Relaxed structures from a DFT study of the Σ13 (431)[-111] symmetric tilt grain boundary in fcc Rh

They can include metastable forms and reference structures, such as a clean host or a free molecule. Learned potentials proposed many of the starting structures, and made any amorphous part.

One form of the boundary (Rh64), relaxed in r2SCAN:
64
Lattice="6.5829 0 0 2.1943 5.5944 0 0 0 24.4962" pbc="T T T"
Rh 3.296 0.966 0.166
Rh 1.099 2.48 0.526
Rh 5.491 3.992 0.93
Rh 3.299 5.479 1.291
Rh 5.465 1.414 1.615
Rh 3.293 2.889 2.069
Rh 7.696 4.392 2.426
Rh 3.277 0.324 2.772
Rh 1.06 1.866 3.028
Rh 5.507 3.323 3.598
Rh 3.284 4.74 3.962
Rh 5.515 0.747 4.126
Rh 1.387 1.313 5.361
Rh 3.734 2.421 5.361
Rh 7.728 3.873 5.361
Rh 5.553 5.291 5.361
Rh 5.515 0.747 6.595
Rh 3.284 4.74 6.759
Rh 5.507 3.323 7.123
Rh 1.06 1.866 7.693
Rh 3.277 0.324 7.949
Rh 7.696 4.392 8.296
Rh 3.293 2.889 8.652
Rh 5.465 1.414 9.106
Rh 3.299 5.479 9.431
Rh 5.491 3.992 9.791
Rh 1.099 2.48 10.195
Rh 3.296 0.966 10.555
Rh 7.687 5.057 10.929
Rh 3.293 3.539 11.28
Rh 5.484 2.056 11.689
Rh 1.091 0.537 12.04
Rh 5.481 4.628 12.414
Rh 7.678 3.115 12.774
Rh 3.287 1.603 13.178
Rh 5.478 0.115 13.539
Rh 3.312 4.18 13.863
Rh 5.484 2.706 14.317
Rh 1.081 1.202 14.674
Rh 5.5 5.27 15.02
Rh 7.718 3.729 15.276
Rh 3.27 2.272 15.846
Rh 5.493 0.854 16.21
Rh 3.262 4.847 16.374
Rh 3.224 0.303 17.609
Rh 1.049 1.722 17.609
Rh 5.043 3.173 17.609
Rh 7.39 4.282 17.609
Rh 3.262 4.847 18.843
Rh 5.493 0.854 19.008
Rh 3.27 2.272 19.371
Rh 7.718 3.729 19.941
Rh 5.5 5.27 20.197
Rh 1.081 1.202 20.544
Rh 5.484 2.706 20.9
Rh 3.312 4.18 21.355
Rh 5.478 0.115 21.679
Rh 3.287 1.603 22.039
Rh 7.678 3.115 22.443
Rh 5.481 4.628 22.803
Rh 1.091 0.537 23.177
Rh 5.484 2.056 23.528
Rh 3.293 3.539 23.937
Rh 7.687 5.057 24.288

One form of the boundary (Rh64), relaxed in r2SCAN:
64
Lattice="6.5829 0 0 2.1943 5.5944 0 0 0 24.5506" pbc="T T T"
Rh 4.388 0.212 0.233
Rh 2.191 1.738 0.583
Rh 6.589 3.223 1.005
Rh 4.392 4.739 1.355
Rh 6.572 0.656 1.729
Rh 4.382 2.179 2.042
Rh 2.205 3.657 2.505
Rh 6.576 5.119 2.849
Rh 2.168 1.085 3.145
Rh 6.64 2.595 3.693
Rh 4.385 4.061 4.048
Rh 8.759 5.568 4.329
Rh 4.392 1.506 4.465
Rh 2.21 0.516 5.629
Rh 2.244 3.118 5.629
Rh 6.576 4.547 5.629
Rh 4.392 1.506 6.794
Rh 8.759 5.568 6.929
Rh 4.385 4.061 7.211
Rh 6.64 2.595 7.566
Rh 2.168 1.085 8.113
Rh 6.576 5.119 8.41
Rh 2.205 3.657 8.753
Rh 4.382 2.179 9.217
Rh 6.572 0.656 9.53
Rh 4.392 4.739 9.904
Rh 6.589 3.223 10.253
Rh 2.191 1.738 10.675
Rh 4.388 0.212 11.026
Rh 2.193 4.313 11.381
Rh 4.389 2.797 11.767
Rh 6.584 1.282 12.153
Rh 4.389 5.383 12.508
Rh 6.586 3.857 12.859
Rh 2.188 2.372 13.281
Rh 4.385 0.855 13.63
Rh 2.206 4.938 14.004
Rh 4.395 3.415 14.317
Rh 6.572 1.937 14.781
Rh 2.201 0.476 15.124
Rh 6.61 4.51 15.421
Rh 2.137 2.999 15.968
Rh 4.392 1.534 16.323
Rh 0.018 0.026 16.605
Rh 4.385 4.088 16.74
Rh 2.201 1.047 17.905
Rh 6.533 2.477 17.905
Rh 6.567 5.078 17.905
Rh 4.385 4.088 19.069
Rh 0.018 0.026 19.205
Rh 4.392 1.534 19.486
Rh 2.137 2.999 19.841
Rh 6.61 4.51 20.389
Rh 2.201 0.476 20.685
Rh 6.572 1.937 21.028
Rh 4.395 3.415 21.492
Rh 2.206 4.938 21.805
Rh 4.385 0.855 22.179
Rh 2.188 2.372 22.528
Rh 6.586 3.857 22.95
Rh 4.389 5.383 23.301
Rh 6.584 1.282 23.656
Rh 4.389 2.797 24.042
Rh 2.193 4.313 24.428

One form of the boundary (Rh130), relaxed in r2SCAN:
130
Lattice="6.5829 0 0 -2.1943 11.1887 0 0 0 24.9219" pbc="T T T"
Rh 1.101 5.411 0.104
Rh 3.304 11.024 0.106
Rh 3.293 1.329 0.442
Rh -1.084 6.913 0.475
Rh 1.1 2.833 0.813
Rh 3.311 8.429 0.868
Rh 5.493 4.353 1.207
Rh 1.117 9.936 1.247
Rh 1.106 0.245 1.573
Rh 3.308 5.853 1.583
Rh 5.491 1.781 1.937
Rh 1.112 7.345 1.99
Rh 3.298 3.284 2.284
Rh -1.075 8.856 2.363
Rh 1.11 4.785 2.702
Rh 3.314 10.375 2.718
Rh 3.296 0.684 3.05
Rh -1.08 6.294 3.105
Rh 1.078 2.203 3.383
Rh 3.312 7.804 3.439
Rh 5.498 3.704 3.849
Rh 1.124 9.281 3.851
Rh 3.312 5.198 4.188
Rh -1.094 10.753 4.208
Rh 5.473 1.131 4.535
Rh 1.089 6.723 4.579
Rh 3.263 2.674 4.782
Rh -1.044 8.224 5.059
Rh 1.121 4.117 5.343
Rh 3.328 9.683 5.401
Rh -1.087 5.611 5.737
Rh 1.082 11.124 5.688
Rh 1.133 1.543 5.865
Rh 3.327 7.121 5.898
Rh 1.174 8.649 6.704
Rh 5.84 3.206 6.991
Rh 3.333 4.618 7.028
Rh 5.559 0.482 7.076
Rh 3.545 2.034 7.112
Rh 1.132 6.055 7.086
Rh -1.103 10.062 7.071
Rh 1.127 1.454 8.289
Rh 3.291 7.049 8.258
Rh 5.482 5.546 8.408
Rh 1.073 10.951 8.371
Rh 3.312 9.603 8.702
Rh 1.083 4.043 8.772
Rh -1.041 8.153 9.07
Rh 3.223 2.595 9.408
Rh 5.443 1.033 9.615
Rh 1.074 6.636 9.598
Rh 3.292 5.112 9.947
Rh -1.102 10.661 9.92
Rh 5.475 3.619 10.294
Rh 1.115 9.195 10.29
Rh 3.293 7.731 10.7
Rh 1.049 2.125 10.77
Rh -1.103 6.217 11.035
Rh 3.264 0.593 11.078
Rh 1.088 4.701 11.445
Rh 3.293 10.294 11.421
Rh -1.094 8.776 11.776
Rh 3.278 3.205 11.879
Rh 5.461 1.696 12.203
Rh 1.093 7.271 12.161
Rh 1.085 0.165 12.567
Rh 3.287 5.777 12.565
Rh 5.472 4.275 12.936
Rh 1.096 9.859 12.903
Rh 1.077 2.76 13.329
Rh 3.288 8.355 13.274
Rh 3.272 1.253 13.708
Rh -1.104 6.836 13.668
Rh 1.081 5.336 14.044
Rh 3.283 10.943 14.034
Rh -1.102 9.408 14.398
Rh 3.277 3.844 14.451
Rh 1.09 7.905 14.745
Rh 5.464 2.333 14.824
Rh 1.074 0.814 15.179
Rh 3.278 6.404 15.163
Rh 1.092 10.505 15.511
Rh 5.468 4.895 15.566
Rh 3.311 8.985 15.844
Rh 1.076 3.385 15.9
Rh 3.265 1.908 16.312
Rh -1.109 7.485 16.31
Rh 1.076 5.99 16.649
Rh 5.482 0.435 16.669
Rh 3.299 4.466 17.04
Rh -1.085 10.058 16.996
Rh 1.125 8.515 17.243
Rh 5.433 2.964 17.52
Rh 3.268 7.072 17.804
Rh 1.061 1.506 17.862
Rh 3.307 0.065 18.149
Rh 5.476 5.577 18.198
Rh 3.256 9.646 18.326
Rh 1.062 4.067 18.359
Rh 3.214 2.54 19.164
Rh 5.492 1.127 19.532
Rh 3.256 5.134 19.547
Rh 1.056 6.571 19.489
Rh -1.451 7.983 19.452
Rh -1.17 10.707 19.537
Rh 0.844 9.154 19.573
Rh 1.097 4.14 20.719
Rh 3.316 0.237 20.832
Rh 3.262 9.735 20.75
Rh -1.094 5.643 20.869
Rh 1.077 1.586 21.163
Rh 3.306 7.146 21.233
Rh 5.43 3.036 21.531
Rh 1.166 8.594 21.869
Rh 3.314 4.553 22.059
Rh -1.055 10.155 22.076
Rh 5.491 0.527 22.381
Rh 1.097 6.077 22.408
Rh 3.273 1.994 22.751
Rh -1.086 7.569 22.754
Rh 1.095 3.458 23.161
Rh 3.34 9.064 23.231
Rh 5.491 4.972 23.496
Rh 1.125 10.596 23.539
Rh 1.095 0.895 23.882
Rh 3.301 6.487 23.906
Rh 5.482 2.413 24.237
Rh 1.111 7.984 24.34
Rh 3.295 3.917 24.622
Rh -1.073 9.492 24.664

One form of the boundary (Rh64), relaxed in r2SCAN:
64
Lattice="6.5829 0 0 2.1943 5.5944 0 0 0 24.4283" pbc="T T T"
Rh 4.931 4.835 0.209
Rh 0.548 0.757 0.591
Rh 4.936 2.271 0.949
Rh 2.732 3.77 1.327
Rh 7.126 5.277 1.69
Rh 2.734 1.186 2.066
Rh 7.129 2.689 2.451
Rh 4.933 4.205 2.822
Rh 0.546 0.108 3.21
Rh 4.945 1.635 3.531
Rh 2.752 3.118 3.922
Rh 7.107 4.61 4.316
Rh 2.778 0.533 4.683
Rh 7.167 2.12 5.072
Rh 4.864 3.477 5.492
Rh 2.659 4.902 5.778
Rh 5.034 1.02 5.99
Rh 1.75 1.022 7.024
Rh 5.953 4.894 7.232
Rh 1.58 3.479 7.521
Rh 3.881 2.125 7.944
Rh 6.077 0.536 8.329
Rh 3.823 4.613 8.7
Rh 6.052 3.12 9.093
Rh 1.661 1.637 9.483
Rh 3.846 0.111 9.801
Rh 8.232 4.208 10.191
Rh 3.845 2.691 10.564
Rh 6.033 1.188 10.947
Rh 3.842 5.279 11.324
Rh 6.032 3.773 11.686
Rh 1.652 2.274 12.065
Rh 3.847 0.76 12.423
Rh 8.23 4.837 12.805
Rh 3.841 3.323 13.163
Rh 6.045 1.824 13.542
Rh 1.651 0.317 13.904
Rh 6.043 4.409 14.28
Rh 1.649 2.905 14.665
Rh 3.844 1.389 15.036
Rh 8.231 5.487 15.425
Rh 3.832 3.959 15.746
Rh 6.025 2.476 16.136
Rh 1.671 0.985 16.53
Rh 5.999 5.061 16.897
Rh 1.61 3.475 17.286
Rh 3.913 2.117 17.706
Rh 6.118 0.692 17.992
Rh 3.744 4.574 18.204
Rh 7.027 4.573 19.238
Rh 2.824 0.7 19.446
Rh 7.197 2.116 19.736
Rh 4.896 3.469 20.158
Rh 2.7 5.058 20.543
Rh 4.954 0.982 20.914
Rh 2.725 2.475 21.307
Rh 7.116 3.957 21.697
Rh 4.932 5.484 22.015
Rh 0.545 1.386 22.406
Rh 4.933 2.903 22.778
Rh 2.744 4.407 23.161
Rh 4.935 0.315 23.538
Rh 2.746 1.822 23.9
Rh 7.125 3.321 24.279

The cleaved cell (Rh64, net moment 3.8 μB), relaxed in r2SCAN with forces of up to 0.11 eV/Å left:
64
Lattice="6.5829 0 0 2.1943 5.5944 0 0 0 37.4283" pbc="T T F"
Rh 3.491 1.314 6.966
Rh 7.848 5.433 7.312
Rh 3.406 3.886 7.624
Rh 5.636 2.384 7.977
Rh 1.257 0.864 8.28
Rh 5.621 4.929 8.649
Rh 7.807 3.443 9.011
Rh 3.42 1.96 9.427
Rh 5.63 0.452 9.802
Rh 3.442 4.557 10.176
Rh 5.644 3.058 10.547
Rh 1.247 1.544 10.907
Rh 3.433 0.039 11.301
Rh 7.819 4.13 11.654
Rh 3.431 2.617 12.013
Rh 5.623 1.103 12.389
Rh 3.43 5.183 12.763
Rh 5.622 3.671 13.14
Rh 1.232 2.168 13.496
Rh 3.432 0.672 13.889
Rh 7.828 4.756 14.25
Rh 3.436 3.246 14.636
Rh 5.627 1.748 15.027
Rh 1.243 0.234 15.379
Rh 5.631 4.326 15.748
Rh 1.238 2.809 16.098
Rh 3.431 1.305 16.502
Rh 7.822 5.402 16.86
Rh 3.433 3.885 17.233
Rh 5.617 2.394 17.631
Rh 1.234 0.886 17.991
Rh 5.636 4.971 18.375
Rh 7.82 3.444 18.669
Rh 3.418 1.971 19.149
Rh 5.634 0.512 19.493
Rh 3.452 4.542 19.786
Rh 5.567 3.034 20.329
Rh 1.239 1.574 20.689
Rh 3.444 0.057 20.97
Rh 7.807 4.124 21.105
Rh 3.382 2.515 22.233
Rh 5.633 1.09 22.253
Rh 3.412 5.117 22.267
Rh 7.825 4.124 23.439
Rh 3.452 0.076 23.562
Rh 1.235 1.568 23.869
Rh 5.558 3.033 24.208
Rh 3.446 4.554 24.752
Rh 5.622 0.521 25.059
Rh 3.409 1.998 25.403
Rh 7.81 3.483 25.873
Rh 5.631 5.006 26.134
Rh 1.235 0.922 26.54
Rh 5.626 2.442 26.881
Rh 3.442 3.926 27.286
Rh 7.818 5.429 27.653
Rh 3.414 1.333 28.001
Rh 1.216 2.811 28.476
Rh 5.616 4.308 28.803
Rh 1.255 0.238 29.168
Rh 5.629 1.768 29.447
Rh 3.396 3.258 29.836
Rh 7.844 4.824 30.139
Rh 3.479 0.711 30.462

The cleaved cell (Rh64, net moment 0.1 μB), relaxed in r2SCAN with forces of up to 0.10 eV/Å left:
64
Lattice="6.5829 0 0 2.1943 5.5944 0 0 0 37.4283" pbc="T T F"
Rh 5.609 0.381 6.957
Rh 3.382 4.498 7.298
Rh 5.516 2.957 7.616
Rh 1.167 1.452 7.96
Rh 5.568 5.527 8.279
Rh 7.737 3.999 8.636
Rh 3.339 2.506 8.998
Rh 5.531 1.03 9.421
Rh 3.359 5.114 9.789
Rh 5.557 3.626 10.169
Rh 1.17 2.123 10.518
Rh 3.36 0.612 10.908
Rh 7.746 4.702 11.287
Rh 3.347 3.189 11.628
Rh 5.544 1.687 12.013
Rh 1.158 0.164 12.37
Rh 5.542 4.25 12.752
Rh 1.153 2.724 13.103
Rh 3.35 1.225 13.504
Rh 7.744 5.333 13.868
Rh 3.361 3.806 14.223
Rh 5.544 2.32 14.647
Rh 1.159 0.811 14.998
Rh 5.56 4.888 15.387
Rh 7.745 3.362 15.671
Rh 3.337 1.898 16.141
Rh 5.552 0.437 16.487
Rh 3.368 4.468 16.774
Rh 5.469 2.951 17.357
Rh 1.163 1.493 17.7
Rh 5.559 5.589 17.977
Rh 7.72 4.051 18.098
Rh 5.558 0.97 19.287
Rh 3.341 5.001 19.259
Rh 3.318 2.399 19.382
Rh 7.756 3.978 20.429
Rh 5.575 5.503 20.581
Rh 1.176 1.43 20.865
Rh 5.519 2.889 21.231
Rh 3.398 4.391 21.741
Rh 5.575 0.359 22.052
Rh 3.363 1.825 22.39
Rh 7.765 3.298 22.86
Rh 5.578 4.818 23.173
Rh 1.177 0.738 23.552
Rh 5.556 2.239 23.923
Rh 3.369 3.728 24.308
Rh 7.76 5.255 24.678
Rh 3.37 1.165 25.041
Rh 1.176 2.682 25.444
Rh 5.563 4.201 25.787
Rh 1.181 0.11 26.138
Rh 5.573 1.621 26.513
Rh 3.388 3.129 26.903
Rh 7.774 4.633 27.258
Rh 3.373 0.529 27.624
Rh 1.159 2.035 28.02
Rh 5.553 3.517 28.424
Rh 3.366 5.004 28.789
Rh 5.584 0.942 29.145
Rh 3.382 2.457 29.461
Rh 7.733 3.967 29.811
Rh 5.596 5.508 30.119
Rh 1.245 1.383 30.471

The cleaved cell (Rh64, net moment 4.2 μB), relaxed in r2SCAN under constraints:
64
Lattice="6.5829 0 0 2.1943 5.5944 0 0 0 37.4283" pbc="T T F"
Rh 1.713 0.977 6.995
Rh 6.067 5.093 7.342
Rh 1.624 3.554 7.658
Rh 3.856 2.047 7.999
Rh 6.057 0.528 8.317
Rh 3.839 4.594 8.68
Rh 6.026 3.104 9.044
Rh 1.633 1.618 9.453
Rh 3.848 0.113 9.83
Rh 1.659 4.218 10.208
Rh 3.858 2.717 10.558
Rh 6.045 1.207 10.947
Rh 3.845 5.293 11.33
Rh 6.032 3.785 11.683
Rh 1.65 2.279 12.036
Rh 3.844 0.762 12.405
Rh 8.226 4.836 12.798
Rh 3.837 3.322 13.156
Rh 6.041 1.823 13.535
Rh 1.647 0.316 13.897
Rh 6.039 4.408 14.274
Rh 1.645 2.904 14.658
Rh 3.84 1.388 15.029
Rh 8.227 5.485 15.419
Rh 3.828 3.958 15.738
Rh 6.021 2.475 16.129
Rh 1.667 0.983 16.522
Rh 5.995 5.06 16.891
Rh 1.607 3.472 17.278
Rh 3.909 2.117 17.7
Rh 6.117 0.696 17.987
Rh 3.74 4.573 18.197
Rh 7.031 4.573 19.231
Rh 2.825 0.696 19.441
Rh 7.2 2.117 19.729
Rh 4.899 3.472 20.15
Rh 2.704 5.06 20.537
Rh 4.958 0.983 20.906
Rh 2.729 2.475 21.3
Rh 7.12 3.958 21.69
Rh 4.936 5.485 22.009
Rh 0.549 1.388 22.399
Rh 4.936 2.904 22.771
Rh 2.748 4.408 23.155
Rh 4.939 0.316 23.531
Rh 2.749 1.823 23.893
Rh 7.129 3.322 24.272
Rh 4.934 4.836 24.63
Rh 0.552 0.762 25.023
Rh 4.942 2.279 25.392
Rh 2.74 3.785 25.746
Rh 7.136 5.293 26.098
Rh 2.754 1.207 26.482
Rh 7.15 2.717 26.87
Rh 4.951 4.218 27.22
Rh 0.556 0.113 27.598
Rh 4.925 1.618 27.975
Rh 2.734 3.104 28.384
Rh 7.131 4.594 28.749
Rh 2.765 0.528 29.112
Rh 7.147 2.047 29.429
Rh 4.916 3.554 29.77
Rh 2.776 5.093 30.087
Rh 5.005 0.977 30.433
